Relaxed surfaces of ZnTa2O6 (Pbcn)

Miller indices refer to the conventional cell with roughly a = 4.7 Å, b = 17.1 Å, c = 5.1 Å. A slab's termination, or an adsorbate's site, needn't be the most stable one. Unless it was free, the lattice is the bulk crystal's, which may come from another functional.

A (131) slab (72 O, 24 Ta and 12 Zn atoms), relaxed in r2SCAN with the first 34 atoms held:
108
Lattice="6.9101 0 0 2.7078 19.9985 0 0 0 23.4226" pbc="T T F"
O 3.494 4.142 6.082
O 6.959 10.959 6.324
O 5.789 1.887 6.402
O 4.259 11.021 6.405
O 3.098 17.522 6.373
Zn 3.995 2.376 6.494
O 1.048 3.727 6.682
O 2.417 1.3 6.844
O 2.094 8.902 6.755
O 7.318 17.17 6.763
O 5.088 15.464 6.913
O 6.889 13.498 7.14
Ta 0.502 2.025 7.227
Ta 2.39 5.105 7.185
O 3.928 6.498 7.241
O 5.922 8.44 7.23
Zn 3.946 9.254 7.191
Ta 5.54 11.987 7.27
Zn 8.563 18.624 7.345
O 7.596 6.242 7.358
O 2.072 15.014 7.366
Ta 6.964 15.524 7.426
Ta 7.54 9.632 7.514
Ta 3.537 16.316 7.614
O 3.211 19.974 7.617
Ta 5.736 6.547 7.838
Zn 1.901 13.042 7.884
Ta 5.083 19.597 8.019
O 7.041 19.735 8.136
O 4.118 13.029 8.278
O 5.609 4.643 8.364
O 1.813 11.147 8.44
O 4.919 17.76 8.374
O 6.011 10.906 8.695
O 2.68 4.383 8.844
O 9.252 17.409 8.977
O 0.342 2.426 9.059
O 3.696 9.16 9.288
O 6.877 15.663 9.283
O 7.857 9.001 9.421
O 4.7 2.179 9.531
O 5.619 7.085 9.647
O 4.107 15.465 9.591
O 2.402 0.303 9.734
O 1.938 13.661 9.923
Ta 5.843 3.723 9.969
Ta 2.332 10.345 10.131
Ta 4.024 13.686 10.108
Ta 4.476 0.417 10.155
Zn 5.508 16.967 10.197
Zn 7.647 7.326 10.349
O 2.68 6.627 10.36
O 5.912 13.375 10.428
O 9.004 19.892 10.375
O 7.402 4.842 10.495
O 7.018 18.322 10.547
Zn 5.668 10.891 10.573
O 3.724 11.589 10.561
Zn 0.896 1.249 10.724
Ta 2.38 4.529 10.814
Ta 4.072 7.87 10.791
Ta 8.838 17.799 10.767
O 4.466 4.555 10.999
Ta 7.471 14.494 10.952
O 4.002 17.913 11.189
O 2.297 2.751 11.332
O 7.694 11.132 11.276
O 8.615 16.037 11.39
O 5.456 9.216 11.502
O 6.437 2.553 11.64
O 2.708 9.057 11.633
O 4.062 0.807 11.946
O 6.063 15.792 11.863
O 3.723 13.834 12.078
O 7.304 7.31 12.227
O 1.484 0.456 12.549
O 4.589 7.068 12.483
O 2.287 5.188 12.644
O 7.706 13.573 12.557
O 8.981 18.48 12.786
Ta 4.028 18.617 12.904
Zn 4.504 5.173 13.039
Ta 7.577 11.67 13.084
Ta 2.868 1.9 13.308
O 5.901 18.241 13.306
Ta 5.772 8.584 13.408
Ta 6.35 2.691 13.497
O 4.332 3.202 13.558
O 5.719 11.973 13.566
Zn 7.459 19.591 13.578
Ta 0.865 6.229 13.652
Zn 2.456 8.965 13.733
O 7.391 9.776 13.691
O 2.476 11.718 13.682
Ta 4.014 13.112 13.738
Ta 5.903 16.192 13.695
O 6.426 4.718 13.781
O 1.316 2.751 14.009
O 3.988 16.917 14.079
O 5.997 1.045 14.161
O 4.308 9.314 14.168
O 5.355 14.49 14.238
Zn 2.411 15.84 14.429
O 2.143 7.197 14.518
O 7.526 16.328 14.52
O 3.306 0.694 14.55
O 6.354 7.257 14.597
O 2.91 14.074 14.842
